Relaxed surfaces of Cs2AgI3 (Pnma)

Miller indices refer to the conventional cell with roughly a = 14.3 Å, b = 5.0 Å, c = 15.1 Å. A slab's termination, or an adsorbate's site, needn't be the most stable one. Unless it was free, the lattice is the bulk crystal's, which may come from another functional.

A (013) slab (12 Ag, 24 Cs and 36 I atoms), relaxed in r2SCAN+rVV10 with the first 24 atoms held:
72
Lattice="14.5288 0 0 0 21.2102 0 0 0 25.7413" pbc="T T F"
Ag 10.992 5.942 11.723
Ag 10.801 16.547 11.723
Cs 14.31 2.797 12.101
Cs 7.483 13.403 12.101
Cs 11.938 9.953 12.184
Cs 9.856 20.558 12.184
I 13.707 6.557 12.319
I 8.086 17.162 12.319
I 10.505 3.191 12.483
I 5.356 10.279 12.5
I 11.288 13.796 12.483
I 1.909 20.884 12.5
I 9.173 7.51 13.241
I 12.62 18.115 13.241
I 3.241 3.992 13.259
I 4.023 14.597 13.259
I 6.443 0.626 13.422
I 0.822 11.231 13.422
Cs 7.046 4.386 13.64
Cs 2.591 7.836 13.557
Cs 0.218 14.991 13.64
Cs 4.673 18.441 13.557
Ag 3.728 1.242 14.018
Ag 3.537 11.847 14.018
Cs 14.518 6.329 8.605
I 13.77 10.023 8.599
Cs 7.276 16.934 8.605
I 8.023 20.629 8.599
Cs 9.691 2.778 8.789
Ag 11.16 9.163 8.798
Cs 12.102 13.383 8.789
Ag 10.633 19.768 8.798
I 1.84 3.1 8.94
I 10.623 6.446 8.899
I 5.424 13.705 8.94
I 11.17 17.051 8.899
I 12.58 0.383 9.398
I 9.213 10.988 9.398
I 6.397 4.143 9.901
I 3.28 7.497 9.86
I 0.867 14.748 9.901
I 3.984 18.103 9.86
Cs 4.62 0.77 10.015
Cs 7.086 7.887 10.017
Cs 2.645 11.375 10.015
Cs 0.179 18.492 10.017
Ag 3.625 4.722 10.375
Ag 3.639 15.327 10.375
Ag 10.89 2.462 15.367
Ag 10.904 13.067 15.367
Cs 11.884 6.414 15.726
Cs 7.443 9.901 15.724
Cs 9.909 17.019 15.726
Cs 14.35 20.507 15.724
I 13.662 3.04 15.841
I 8.132 13.646 15.841
I 11.248 10.291 15.882
I 10.545 20.896 15.882
I 5.316 6.8 16.343
I 1.949 17.406 16.343
I 3.359 0.738 16.843
I 9.105 4.084 16.801
I 3.906 11.343 16.843
I 12.688 14.689 16.801
Ag 3.369 8.626 16.944
Ag 3.896 19.231 16.944
Cs 2.426 4.406 16.953
Cs 4.838 15.011 16.953
Cs 7.253 0.855 17.136
I 0.759 7.765 17.143
Cs 0.011 11.46 17.136
I 6.505 18.37 17.143

A (013) slab (12 Ag, 24 Cs and 36 I atoms), relaxed in r2SCAN+rVV10:
72
Lattice="14.5288 0 0 0 21.2102 0 0 0 26.2379" pbc="T T F"
I 12.817 0.22 8.149
I 8.976 10.825 8.149
I 3.06 7.256 8.315
I 4.205 17.861 8.315
Cs 6.919 7.821 8.421
Cs 0.346 18.426 8.421
I 6.542 3.951 8.497
I 0.722 14.556 8.497
Cs 4.909 0.538 8.658
Cs 2.355 11.143 8.658
Ag 4.211 5.046 9.431
Ag 3.053 15.651 9.431
Cs 14.301 2.887 10.256
Cs 7.492 13.492 10.256
Cs 11.702 9.946 10.471
Cs 10.091 20.551 10.471
I 13.587 6.651 10.562
I 8.206 17.257 10.562
Ag 11.038 5.71 10.897
I 5.219 10.279 10.902
Ag 10.755 16.315 10.897
I 2.045 20.884 10.902
I 10.494 3.023 10.961
I 11.299 13.628 10.961
I 9.042 7.453 11.656
I 12.751 18.058 11.656
I 3.257 3.858 11.791
I 4.007 14.464 11.791
Cs 2.471 7.65 12.023
Cs 4.794 18.255 12.023
I 6.591 0.441 12.062
I 0.674 11.046 12.062
Cs 7.1 4.235 12.267
Cs 0.164 14.84 12.267
Ag 3.873 1.088 12.543
Ag 3.391 11.693 12.543
Ag 11.137 2.674 13.695
Ag 10.656 13.279 13.695
Cs 7.429 10.133 13.971
Cs 14.364 20.738 13.971
I 13.855 3.321 14.176
Cs 12.058 6.718 14.215
I 7.938 13.926 14.176
Cs 9.735 17.323 14.215
I 11.272 10.509 14.447
I 10.521 21.114 14.447
I 5.487 6.914 14.582
I 1.777 17.519 14.582
I 3.23 0.739 15.277
I 9.31 4.089 15.336
Ag 3.491 8.657 15.341
I 4.034 11.344 15.277
I 12.483 14.694 15.336
Ag 3.774 19.262 15.341
I 0.941 7.716 15.676
I 6.323 18.321 15.676
Cs 2.827 4.422 15.767
Cs 4.438 15.027 15.767
Cs 7.037 0.875 15.982
Cs 0.228 11.48 15.982
Ag 10.318 9.321 16.807
Ag 11.475 19.926 16.807
Cs 12.173 3.224 17.58
Cs 9.62 13.829 17.58
I 7.986 10.416 17.741
I 13.807 21.021 17.741
Cs 7.61 6.546 17.817
Cs 14.183 17.151 17.817
I 11.469 7.111 17.922
I 10.324 17.716 17.922
I 5.553 3.542 18.089
I 1.712 14.147 18.089

A (011) slab (12 Ag, 24 Cs and 36 I atoms), relaxed in r2SCAN+rVV10:
72
Lattice="14.5288 0 0 0 16.011 0 0 0 29.8748" pbc="T T F"
I 13.68 6.458 8.338
I 8.113 14.463 8.338
I 9.055 7.669 8.71
I 12.739 15.674 8.71
Ag 11.054 5.805 8.834
Ag 10.74 13.81 8.834
Cs 4.806 0.009 9.129
Cs 2.459 8.015 9.129
Cs 14.254 3.018 9.786
Cs 7.539 11.024 9.786
I 10.474 3.416 10.152
I 11.319 11.422 10.152
I 3.288 4.462 10.375
I 3.977 12.468 10.375
Cs 7.084 5.113 10.576
Cs 0.181 13.118 10.576
Cs 11.909 7.964 11.506
Cs 9.884 15.969 11.506
I 1.933 0.364 11.569
I 5.332 8.369 11.569
I 6.456 1.61 12.078
I 0.809 9.615 12.078
Ag 3.726 2.452 12.348
Ag 3.538 10.457 12.348
Ag 10.977 4.118 12.873
Ag 10.816 12.124 12.873
I 13.695 4.941 13.089
I 8.098 12.946 13.089
I 9.152 6.184 13.566
I 12.641 14.189 13.566
Cs 2.604 6.574 13.669
Cs 4.66 14.58 13.669
Cs 14.334 1.465 14.541
Cs 7.459 9.471 14.541
I 10.521 1.971 14.763
I 11.272 9.976 14.763
I 3.257 3.013 15.112
I 4.008 11.019 15.112
Cs 7.07 3.519 15.334
Cs 0.195 11.524 15.334
Cs 11.925 6.415 16.206
Cs 9.869 14.421 16.206
I 5.376 6.806 16.309
I 1.888 14.811 16.309
I 6.431 0.043 16.785
I 0.834 8.048 16.785
Ag 3.713 0.866 17.002
Ag 3.551 8.871 17.002
Ag 10.991 2.532 17.527
Ag 10.803 10.538 17.527
I 13.72 3.374 17.797
I 8.073 11.38 17.797
I 9.197 4.62 18.306
I 12.596 12.626 18.306
Cs 2.62 5.026 18.369
Cs 4.644 13.031 18.369
Cs 7.445 7.877 19.299
Cs 14.348 15.882 19.299
I 10.552 0.522 19.5
I 11.241 8.527 19.5
I 3.21 1.567 19.723
I 4.054 9.573 19.723
Cs 6.99 1.966 20.088
Cs 0.274 9.971 20.088
Cs 12.07 4.975 20.745
Cs 9.723 12.98 20.745
Ag 3.475 7.184 21.041
Ag 3.789 15.19 21.041
I 5.474 5.321 21.165
I 1.79 13.326 21.165
I 0.849 6.531 21.537
I 6.415 14.537 21.537

A (001) slab (4 Ag, 8 Cs and 12 I atoms), relaxed in r2SCAN+rVV10:
24
Lattice="4.9183 0 0 0 14.5288 0 0 0 32.1826" pbc="T T F"
Cs 3.689 4.531 8.587
I 1.23 1.817 9.175
I 1.23 6.371 10.586
Cs 3.689 14.232 11.244
Ag 1.23 3.64 11.415
I 3.689 10.523 11.713
I 3.689 3.196 12.826
Ag 1.23 10.977 13.115
Cs 3.689 7.111 13.418
I 1.23 13.725 14.041
I 1.23 9.207 15.384
Cs 1.23 2.585 15.851
Cs 3.689 11.944 16.331
I 3.689 5.322 16.799
I 3.689 0.804 18.142
Cs 1.23 7.417 18.764
Ag 3.689 3.552 19.068
I 1.23 11.332 19.357
I 1.23 4.006 20.47
Ag 3.689 10.889 20.768
Cs 1.23 0.297 20.938
I 3.689 8.157 21.597
I 3.689 12.711 23.008
Cs 1.23 9.997 23.595

A (111) slab (12 Ag, 24 Cs and 36 I atoms), relaxed in r2SCAN+rVV10:
72
Lattice="15.3387 0 0 1.5771 15.9331 0 0 0 29.2721" pbc="T T F"
Cs 6.463 1.325 8.431
Cs 3.228 14.458 8.373
Cs 15.025 9.462 8.571
I 11.25 14.998 8.56
I 5.306 5.232 9.023
I 11.562 8.088 9.149
I 6.71 13.676 9.376
Cs 9.879 11.651 9.7
I 2.858 11.022 9.764
I 3.011 1.551 9.942
Ag 13.419 13.992 9.882
Ag 13.09 6.008 10.101
I 15.581 15.651 10.295
I 15.791 6.374 10.411
Cs 8.694 5.873 10.497
I 7.15 9.306 10.753
Ag 5.475 11.582 10.854
Ag 4.74 3.521 11.139
I 11.855 3.811 11.202
I 13.434 11.6 11.295
Cs 3.83 7.748 11.684
I 7.352 2.43 11.847
Cs 15.516 2.932 11.991
Cs 10.534 0.452 12.207
Cs 1.43 12.99 12.737
Cs 6.424 15.599 12.713
Cs 13.259 8.115 12.972
I 9.7 13.543 13.022
I 3.45 4.225 13.579
I 5.025 12.141 13.688
Ag 12.189 12.475 13.817
Ag 11.538 4.472 14
I 9.848 6.746 14.033
I 1.222 9.512 14.234
Cs 8.292 10.207 14.225
I 1.368 0.187 14.381
I 13.97 14.384 14.891
Cs 7.046 4.364 15.047
I 14.117 5.059 15.038
I 5.491 7.825 15.239
Ag 3.8 10.099 15.272
Ag 3.149 2.096 15.455
I 10.314 2.43 15.584
I 11.889 10.346 15.693
I 5.639 1.028 16.25
Cs 2.079 6.456 16.301
Cs 13.908 1.581 16.535
Cs 10.491 14.905 16.559
Cs 4.804 14.119 17.065
Cs 15.161 11.639 17.282
I 7.987 12.141 17.425
Cs 11.508 6.823 17.588
I 1.905 2.971 17.977
I 3.484 10.76 18.07
Ag 10.599 11.05 18.134
Ag 9.864 2.989 18.418
I 8.188 5.265 18.52
Cs 6.645 8.698 18.775
I 14.886 8.197 18.862
I 16.674 14.853 18.977
Ag 2.249 8.563 19.171
I 12.328 13.02 19.33
Ag 1.92 0.579 19.39
I 12.481 3.549 19.509
Cs 5.46 2.92 19.572
I 8.628 0.895 19.896
I 3.777 6.483 20.123
I 10.033 9.339 20.25
Cs 15.652 5.109 20.701
I 5.665 15.506 20.712
Cs 8.875 13.246 20.841
Cs 12.111 0.113 20.9

A (110) slab (12 Ag, 24 Cs and 36 I atoms), relaxed in r2SCAN+rVV10:
72
Lattice="15.2369 0 0 0 15.3387 0 0 0 32.0176" pbc="T T F"
Cs 7.971 1.776 8.527
Cs 10.219 6.862 9.132
I 9.794 13.909 9.129
I 6.74 5.318 9.369
I 3.931 11.612 10.153
I 10.819 3.42 10.317
Cs 0.135 10.491 10.638
I 8.463 9.738 10.654
Ag 10.264 11.819 10.844
Ag 5.012 3.862 10.961
I 5.472 1.164 11.141
Cs 12.6 0.125 11.213
Cs 4.98 8.207 11.289
I 13.155 7.34 11.386
Cs 6.975 13.122 11.967
I 0.676 13.876 12.12
Ag 12.348 4.761 12.352
I 3.131 5.102 12.511
I 12.257 11.821 12.726
Ag 2.914 12.176 12.706
I 14.469 2.98 12.892
Cs 8.063 3.614 12.962
I 9.69 0.233 13.63
Cs 2.594 1.38 13.608
Cs 10.407 8.631 13.744
I 2.1 9.533 13.653
I 6.922 7.059 14.292
Cs 0.111 6.349 14.446
Ag 10.54 13.079 14.677
I 4.309 13.457 14.841
I 10.973 5.087 14.916
Ag 4.738 5.331 14.86
I 8.329 11.401 15.201
Cs 15.079 12.108 15.38
I 5.559 2.729 15.677
Cs 12.553 1.736 15.883
Cs 4.935 9.876 16.134
I 13.177 8.883 16.34
Cs 7.46 14.842 16.637
I 0.71 0.211 16.817
I 3.355 6.525 17.102
Ag 12.357 6.281 17.158
I 11.927 13.493 17.176
Ag 2.922 13.872 17.34
Cs 7.73 5.263 17.572
I 14.54 4.553 17.725
Cs 2.789 2.981 18.273
I 9.718 2.079 18.365
Cs 10.213 10.232 18.409
I 2.071 11.379 18.387
Cs 0.444 7.998 19.056
I 6.851 8.632 19.125
Ag 10.533 14.775 19.311
I 4.639 15.129 19.291
I 10.75 6.51 19.507
Ag 4.73 6.851 19.666
I 8.294 13.075 19.898
Cs 14.593 13.828 20.051
I 5.536 4.272 20.631
Cs 12.599 3.404 20.728
Cs 4.982 11.487 20.805
I 13.091 10.448 20.877
Ag 12.63 7.75 21.056
Ag 2.646 15.132 21.174
Cs 7.753 1.121 21.38
I 0.845 1.874 21.363
I 3.201 8.192 21.701
I 11.549 0 21.865
I 14.359 6.294 22.648
Cs 2.6 4.75 22.886
I 2.175 13.042 22.889
Cs 0.353 9.836 23.491

A (010) slab (12 Ag, 24 Cs and 36 I atoms), relaxed in r2SCAN+rVV10 with the first 24 atoms held:
72
Lattice="14.5288 0 0 0 15.2369 0 0 0 28.6758" pbc="T T F"
Cs 14.31 2.703 13.108
I 10.505 3.252 13.108
I 3.241 4.367 13.108
Cs 7.046 4.915 13.108
Cs 11.938 7.901 13.108
I 5.356 8.355 13.108
I 0.822 9.681 13.108
Ag 3.537 10.538 13.108
Ag 10.801 12.318 13.108
I 8.086 13.174 13.108
I 12.62 14.5 13.108
Cs 4.673 14.954 13.108
Cs 9.856 0.283 15.568
I 1.909 0.737 15.568
I 6.443 2.063 15.568
Ag 3.728 2.919 15.568
Ag 10.992 4.699 15.568
I 13.707 5.556 15.568
I 9.173 6.882 15.568
Cs 2.591 7.336 15.568
Cs 7.483 10.322 15.568
I 11.288 10.87 15.568
I 4.023 11.985 15.568
Cs 0.218 12.533 15.568
I 5.372 8.431 8.029
I 12.636 14.425 8.029
I 10.53 3.627 8.113
I 3.266 3.991 8.113
I 0.744 9.597 8.139
I 8.008 13.259 8.139
Cs 14.207 2.613 8.209
Cs 6.943 5.005 8.209
Cs 11.941 7.779 8.24
Cs 4.677 15.076 8.24
Ag 3.359 10.132 8.771
Ag 10.623 12.723 8.771
Cs 9.88 0.506 10.515
Cs 2.616 7.112 10.515
Cs 7.397 10.385 10.534
Cs 0.132 12.47 10.534
I 1.864 0.668 10.667
I 6.426 2.093 10.653
Ag 3.649 2.915 10.689
Ag 10.913 4.704 10.689
I 13.69 5.525 10.653
I 9.129 6.951 10.667
I 11.237 10.783 10.691
I 3.972 12.072 10.691
I 10.556 3.165 17.985
I 3.292 4.454 17.985
I 5.4 8.286 18.009
I 0.838 9.712 18.022
Ag 3.616 10.533 17.987
Ag 10.88 12.322 17.987
I 8.103 13.144 18.022
I 12.665 14.569 18.009
Cs 14.396 2.767 18.142
Cs 7.132 4.852 18.142
Cs 11.913 8.124 18.16
Cs 4.649 14.731 18.16
Ag 3.906 2.514 19.905
Ag 11.17 5.105 19.905
Cs 9.852 0.161 20.436
Cs 2.588 7.458 20.436
I 6.521 1.978 20.537
I 13.785 5.64 20.537
Cs 7.586 10.231 20.467
Cs 0.321 12.624 20.467
I 1.893 0.812 20.647
I 9.157 6.806 20.647
I 11.263 11.246 20.563
I 3.999 11.609 20.563

A (101) slab (4 Ag, 8 Cs and 12 I atoms), relaxed in r2SCAN+rVV10 with the first 10 atoms held:
24
Lattice="4.9183 0 0 0 21.0534 0 0 0 27.2108" pbc="T T F"
I 1.23 0.924 11.638
I 3.689 10.103 11.841
Ag 3.689 20.594 12.285
I 1.23 13.981 12.568
Cs 1.23 7.506 13.42
I 3.689 4.588 13.758
Cs 1.23 17.624 13.81
Cs 3.689 12.333 14.974
I 3.689 20.269 15.107
Cs 1.23 2.107 15.29
Cs 3.689 8.913 8.374
I 1.23 11.875 8.353
I 1.23 6.331 9.616
Cs 3.689 14.553 9.775
Cs 3.689 3.449 10.245
I 3.689 18.082 10.946
Ag 1.23 11.514 11.168
I 3.689 8.641 16.072
Ag 3.689 5.765 16.348
I 3.689 15.964 16.381
Ag 1.23 14.796 16.953
I 1.23 5.116 17.699
I 1.23 12.214 17.894
Cs 1.23 8.686 18.774

A (111) slab (12 Ag, 24 Cs and 36 I atoms), relaxed in r2SCAN+rVV10 with the first 40 atoms held:
72
Lattice="15.3387 0 0 1.5771 15.9331 0 0 0 32.0588" pbc="T T F"
I 11.922 3.827 12.405
Ag 5.321 11.448 12.399
Ag 4.714 3.464 12.457
I 13.452 11.72 12.645
I 7.285 2.39 13.039
Cs 15.526 2.946 13.412
Cs 3.637 7.794 13.4
Cs 10.518 0.368 13.565
Cs 6.398 15.565 14.038
Cs 13.279 8.139 14.204
Cs 1.39 12.987 14.192
I 9.631 13.543 14.565
I 3.464 4.213 14.959
Ag 12.202 12.469 15.147
Ag 11.594 4.485 15.205
I 4.994 12.106 15.199
I 9.872 6.743 15.286
I 1.414 0.185 15.716
I 1.173 9.521 15.771
Cs 8.27 10.191 15.773
Cs 7.068 4.38 16.286
I 14.166 5.05 16.288
I 13.925 14.386 16.342
I 5.467 7.828 16.773
Ag 3.136 2.102 16.912
I 10.345 2.465 16.86
Ag 3.744 10.086 16.854
I 11.875 10.358 17.1
I 5.708 1.028 17.494
Cs 13.949 1.584 17.867
Cs 2.06 6.432 17.855
Cs 10.518 14.939 18.02
Cs 4.821 14.203 18.493
Cs 15.151 11.625 18.647
Cs 11.702 6.777 18.659
I 8.054 12.181 19.02
I 1.887 2.851 19.414
Ag 10.625 11.107 19.602
Ag 10.017 3.123 19.66
I 3.417 10.744 19.654
I 15.054 12.971 8.245
Cs 6.518 0.734 9.665
Cs 14.95 9.644 9.775
Cs 2.822 14.372 9.758
I 11.27 14.956 10.157
I 11.516 8.116 10.517
Ag 13.889 13.91 10.586
I 3.115 2.134 10.722
I 6.467 13.539 10.838
Cs 9.846 11.644 11.203
Ag 13.144 6.058 11.339
I 2.771 10.882 11.344
I 15.833 6.415 11.701
Cs 8.823 5.863 11.8
I 15.527 15.767 11.999
I 7.048 9.152 12.304
I 8.291 5.419 19.755
I 16.727 14.737 20.06
Cs 6.516 8.708 20.259
I 14.844 8.156 20.358
I 12.568 3.689 20.715
Ag 2.195 8.513 20.719
Cs 5.493 2.927 20.856
I 8.872 1.032 21.221
I 12.224 12.437 21.337
Ag 1.449 0.661 21.473
I 3.822 6.455 21.541
I 5.645 15.549 21.902
Cs 12.517 0.199 22.3
Cs 15.728 4.927 22.284
Cs 8.82 13.837 22.394
I 0.285 1.6 23.814

A (110) slab (12 Ag, 24 Cs and 36 I atoms), relaxed in r2SCAN+rVV10 with the first 42 atoms held:
72
Lattice="15.2369 0 0 0 15.3387 0 0 0 32.4343" pbc="T T F"
Cs 7.336 11.702 12.389
I 3.252 3.417 12.598
Ag 12.318 3.136 12.693
I 11.985 10.345 12.849
Ag 2.919 10.625 12.754
Cs 7.901 2.06 13.057
I 14.5 1.414 13.276
I 2.063 8.054 13.624
Cs 2.703 15.151 13.818
Cs 10.322 7.068 13.958
I 9.681 14.166 14.151
I 6.882 5.467 14.5
Cs 0.283 4.821 14.719
I 4.367 11.875 14.927
Ag 10.538 11.594 15.022
Ag 4.699 3.744 15.083
I 10.87 3.464 15.178
Cs 14.954 10.518 15.386
I 8.355 9.872 15.605
I 5.556 1.173 15.954
Cs 4.915 8.27 16.147
Cs 12.533 0.187 16.287
I 13.174 7.285 16.481
I 0.737 13.925 16.829
Cs 7.336 13.279 17.048
I 3.252 4.994 17.256
Ag 12.318 4.714 17.351
Ag 2.919 12.202 17.412
I 11.985 11.922 17.507
Cs 7.901 3.637 17.716
I 14.5 2.991 17.934
I 2.063 9.631 18.283
Cs 2.703 1.39 18.476
Cs 10.322 8.645 18.616
I 9.681 0.404 18.81
I 6.882 7.044 19.159
Cs 0.283 6.398 19.377
I 4.367 13.452 19.586
Ag 4.699 5.321 19.742
Ag 10.538 13.171 19.681
I 10.87 5.041 19.837
Cs 14.954 12.095 20.045
I 12.033 8.712 8.284
Cs 8.07 0.321 8.562
I 6.744 3.794 9.443
Cs 10.318 5.589 9.378
I 9.656 12.529 9.566
Ag 10.484 9.904 10.253
I 10.784 1.952 10.595
Cs 14.753 8.883 10.718
Ag 5.057 2.198 10.909
I 8.22 8.301 11.021
I 5.485 14.843 11.158
Cs 4.986 6.499 11.42
Cs 12.562 13.969 11.49
I 1.098 12.272 11.598
I 13.171 5.707 11.865
I 5.552 2.751 20.57
I 8.717 11.525 20.836
Cs 4.944 9.828 20.944
Cs 12.605 1.959 21.015
I 13.103 8.954 21.276
I 0.601 0.157 21.413
Ag 12.675 6.259 21.526
Cs 7.134 14.913 21.716
I 3.166 6.506 21.84
Ag 2.865 13.893 22.182
I 2.038 11.268 22.868
I 14.362 4.664 22.991
Cs 2.699 2.869 23.057
Cs 0.452 8.137 23.872
I 4.414 15.085 24.15

A (101) slab (8 Ag, 16 Cs and 24 I atoms), relaxed in r2SCAN+rVV10 with the first 18 atoms held:
48
Lattice="9.8367 0 0 0 21.0534 0 0 0 26.9101" pbc="T T F"
I 3.689 18.1 11.951
I 8.607 18.1 11.951
Ag 1.23 11.487 12.234
Ag 6.148 11.487 12.234
I 1.23 0.924 12.678
I 6.148 0.924 12.678
I 3.689 10.103 12.881
I 8.607 10.103 12.881
Ag 3.689 20.594 13.325
Ag 8.607 20.594 13.325
I 1.23 13.981 13.608
I 6.148 13.981 13.608
Cs 1.23 7.506 14.459
Cs 6.148 7.506 14.459
I 3.689 4.588 14.798
I 8.607 4.588 14.798
Cs 1.23 17.624 14.85
Cs 6.148 17.624 14.85
I 6.148 2.269 7.981
I 6.148 16.358 8.397
I 1.23 2.072 8.463
Ag 6.148 4.666 8.949
Cs 3.545 9.028 9.268
Cs 8.751 9.028 9.268
I 6.148 11.694 9.411
I 1.23 11.951 9.418
Cs 1.23 19.709 9.58
Cs 6.148 19.789 9.565
I 6.148 6.662 10.641
Cs 3.816 14.479 10.618
Cs 8.479 14.479 10.618
I 1.23 6.506 10.771
Cs 3.519 3.441 11.043
Cs 8.777 3.441 11.043
Cs 3.685 12.214 15.98
Cs 8.61 12.214 15.98
I 3.711 20.251 16.13
I 8.585 20.251 16.13
Cs 1.23 2.017 16.272
Cs 6.148 2.065 16.312
Ag 2.817 5.94 17.183
Ag 9.479 5.94 17.183
I 3.693 8.549 17.173
I 8.603 8.549 17.173
I 3.83 15.649 17.451
I 8.466 15.649 17.451
Ag 1.23 15.488 17.63
I 1.23 4.627 18.977

A (011) slab (12 Ag, 24 Cs and 36 I atoms), relaxed in r2SCAN+rVV10 with the first 28 atoms held:
72
Lattice="14.5288 0 0 0 16.011 0 0 0 30.079" pbc="T T F"
I 10.505 3.472 12.528
I 11.288 11.478 12.528
I 3.241 4.533 12.871
I 4.023 12.539 12.871
Cs 7.046 5.055 13.039
Cs 0.218 13.061 13.039
Cs 11.938 7.897 13.956
Cs 9.856 15.903 13.956
I 1.909 0.323 14.096
I 5.356 8.329 14.096
I 6.443 1.585 14.503
I 0.822 9.591 14.503
Ag 3.728 2.4 14.766
Ag 3.537 10.406 14.766
Ag 10.992 4.094 15.313
Ag 10.801 12.1 15.313
I 13.707 4.91 15.576
I 8.086 12.915 15.576
I 9.173 6.171 15.983
I 12.62 14.177 15.983
Cs 2.591 6.603 16.123
Cs 4.673 14.609 16.123
Cs 14.31 1.44 17.04
Cs 7.483 9.445 17.04
I 10.505 1.961 17.209
I 11.288 9.967 17.209
I 3.241 3.023 17.551
I 4.023 11.028 17.551
Cs 6.341 6.616 8.039
Cs 0.924 14.622 8.039
I 2.78 6.084 8.276
I 4.484 14.089 8.276
Cs 9.632 1.49 9.364
I 1.844 1.835 9.405
Cs 12.161 9.496 9.364
I 5.42 9.84 9.405
I 6.403 3.295 9.745
I 0.861 11.3 9.745
Ag 3.583 4.002 9.916
Ag 3.682 12.008 9.916
I 13.673 6.435 10.75
I 9.057 7.632 10.746
I 8.12 14.441 10.75
I 12.737 15.638 10.746
Ag 11.056 5.827 11.173
Ag 10.737 13.832 11.173
Cs 4.647 0.219 11.318
Cs 2.617 8.225 11.318
Cs 14.366 2.992 12.255
Cs 7.427 10.997 12.255
Cs 7.102 3.503 17.824
Cs 0.163 11.509 17.824
Cs 11.911 6.275 18.761
Cs 9.882 14.281 18.761
Ag 3.792 0.668 18.906
Ag 3.473 8.674 18.906
I 6.409 0.059 19.329
I 5.472 6.868 19.333
I 0.856 8.065 19.329
I 1.792 14.873 19.333
Ag 10.847 2.492 20.164
Ag 10.946 10.498 20.164
I 13.668 3.2 20.334
I 8.125 11.205 20.334
I 9.108 4.66 20.674
Cs 2.367 5.004 20.715
I 12.685 12.665 20.674
Cs 4.897 13.01 20.715
I 10.044 0.411 21.803
I 11.749 8.416 21.803
Cs 8.188 7.884 22.04
Cs 13.605 15.89 22.04

A (101) slab (4 Ag, 8 Cs and 12 I atoms), relaxed in r2SCAN+rVV10 with the first 12 atoms held:
24
Lattice="4.9183 0 0 0 21.0534 0 0 0 28.2307" pbc="T T F"
Cs 3.689 14.457 12.045
I 1.23 6.439 12.097
Cs 3.689 3.521 12.435
I 3.689 18.1 13.287
Ag 1.23 11.487 13.57
I 1.23 0.924 14.014
I 3.689 10.103 14.217
Ag 3.689 20.594 14.661
I 1.23 13.981 14.944
Cs 1.23 7.506 15.795
I 3.689 4.588 16.133
Cs 1.23 17.624 16.186
I 3.689 5.841 8.261
Ag 1.23 5.132 9.462
I 1.23 2.263 9.819
Cs 3.689 8.77 10.491
I 1.23 11.972 10.772
Cs 1.23 20.001 10.956
Cs 3.689 12.08 17.274
I 3.689 20.109 17.459
Cs 1.23 2.258 17.74
I 3.689 8.764 18.412
Ag 3.689 5.895 18.769
I 1.23 5.186 19.97

A (013) slab (20 Ag, 40 Cs and 60 I atoms), relaxed in r2SCAN+rVV10 with the first 48 atoms held:
120
Lattice="14.5288 0 0 0 21.2102 0 0 0 32.8077" pbc="T T F"
I 9.173 7.51 13.241
I 12.62 18.115 13.241
I 3.241 3.992 13.259
I 4.023 14.597 13.259
I 6.443 0.626 13.422
I 0.822 11.231 13.422
Cs 7.046 4.386 13.64
Cs 2.591 7.836 13.557
Cs 0.218 14.991 13.64
Cs 4.673 18.441 13.557
Ag 3.728 1.242 14.018
Ag 3.537 11.847 14.018
Ag 10.992 2.52 15.256
Ag 10.801 13.126 15.256
Cs 7.483 9.981 15.635
Cs 14.31 20.586 15.635
Cs 11.938 6.531 15.717
Cs 9.856 17.137 15.717
I 13.707 3.136 15.852
I 8.086 13.741 15.852
I 5.356 6.857 16.033
I 11.288 10.375 16.016
I 1.909 17.463 16.033
I 10.505 20.98 16.016
I 3.241 0.571 16.792
I 9.173 4.088 16.775
I 4.023 11.176 16.792
I 12.62 14.693 16.775
I 0.822 7.81 16.955
I 6.443 18.415 16.955
Cs 2.591 4.414 17.09
Cs 4.673 15.019 17.09
Cs 7.046 0.965 17.173
Cs 0.218 11.57 17.173
Ag 3.537 8.425 17.551
Ag 3.728 19.03 17.551
Ag 10.801 9.704 18.79
Ag 10.992 20.309 18.79
Cs 7.483 6.56 19.168
Cs 14.31 17.165 19.168
Cs 11.938 3.11 19.251
Cs 9.856 13.715 19.251
I 8.086 10.319 19.386
I 13.707 20.925 19.386
I 11.288 6.953 19.549
I 10.505 17.559 19.549
I 5.356 3.436 19.566
I 1.909 14.041 19.566
Cs 14.521 6.322 8.588
Cs 7.272 16.927 8.588
I 13.773 10.003 8.723
I 8.02 20.608 8.723
Cs 9.675 2.745 8.765
Cs 12.118 13.35 8.765
I 1.851 3.101 8.914
I 10.614 6.393 8.921
Ag 11.175 9.098 8.914
I 5.414 13.706 8.914
I 11.179 16.998 8.921
Ag 10.619 19.703 8.914
I 12.544 0.355 9.499
I 9.25 10.96 9.499
I 3.287 7.482 9.842
I 3.977 18.087 9.842
I 6.398 4.125 9.905
I 0.866 14.73 9.905
Cs 4.591 0.757 10.047
Cs 7.076 7.875 10.026
Cs 2.674 11.362 10.047
Cs 0.188 18.48 10.026
Ag 3.621 4.709 10.402
Ag 3.644 15.314 10.402
Ag 10.992 5.936 11.753
Ag 10.802 16.541 11.753
Cs 14.332 2.793 12.064
Cs 7.461 13.398 12.064
I 13.7 6.581 12.292
Cs 11.97 9.998 12.304
I 8.094 17.186 12.292
Cs 9.823 20.603 12.304
I 10.516 3.18 12.486
I 5.387 10.277 12.534
I 11.277 13.785 12.486
I 1.878 20.882 12.534
I 9.142 0.669 20.274
I 4.012 7.766 20.321
I 12.651 11.274 20.274
I 3.252 18.371 20.321
Cs 2.559 0.948 20.504
I 0.829 4.365 20.516
Cs 4.706 11.553 20.504
I 6.435 14.97 20.516
Cs 0.197 8.153 20.744
Cs 7.067 18.758 20.744
Ag 3.537 5.01 21.055
Ag 3.727 15.615 21.055
Ag 10.908 6.237 22.406
Ag 10.885 16.842 22.406
Cs 7.452 3.071 22.782
Cs 9.938 10.189 22.761
Cs 14.341 13.676 22.782
Cs 11.855 20.794 22.761
I 8.131 6.821 22.903
I 13.663 17.426 22.903
I 11.241 3.464 22.966
I 10.552 14.069 22.966
I 1.985 10.591 23.308
I 5.279 21.196 23.308
Ag 3.354 1.848 23.893
I 3.915 4.552 23.887
I 12.678 7.845 23.894
Ag 3.91 12.453 23.893
I 3.35 15.158 23.887
I 9.115 18.45 23.894
Cs 4.854 8.201 24.042
Cs 2.41 18.806 24.042
I 0.756 0.943 24.085
I 6.509 11.548 24.085
Cs 0.008 4.624 24.22
Cs 7.257 15.229 24.22
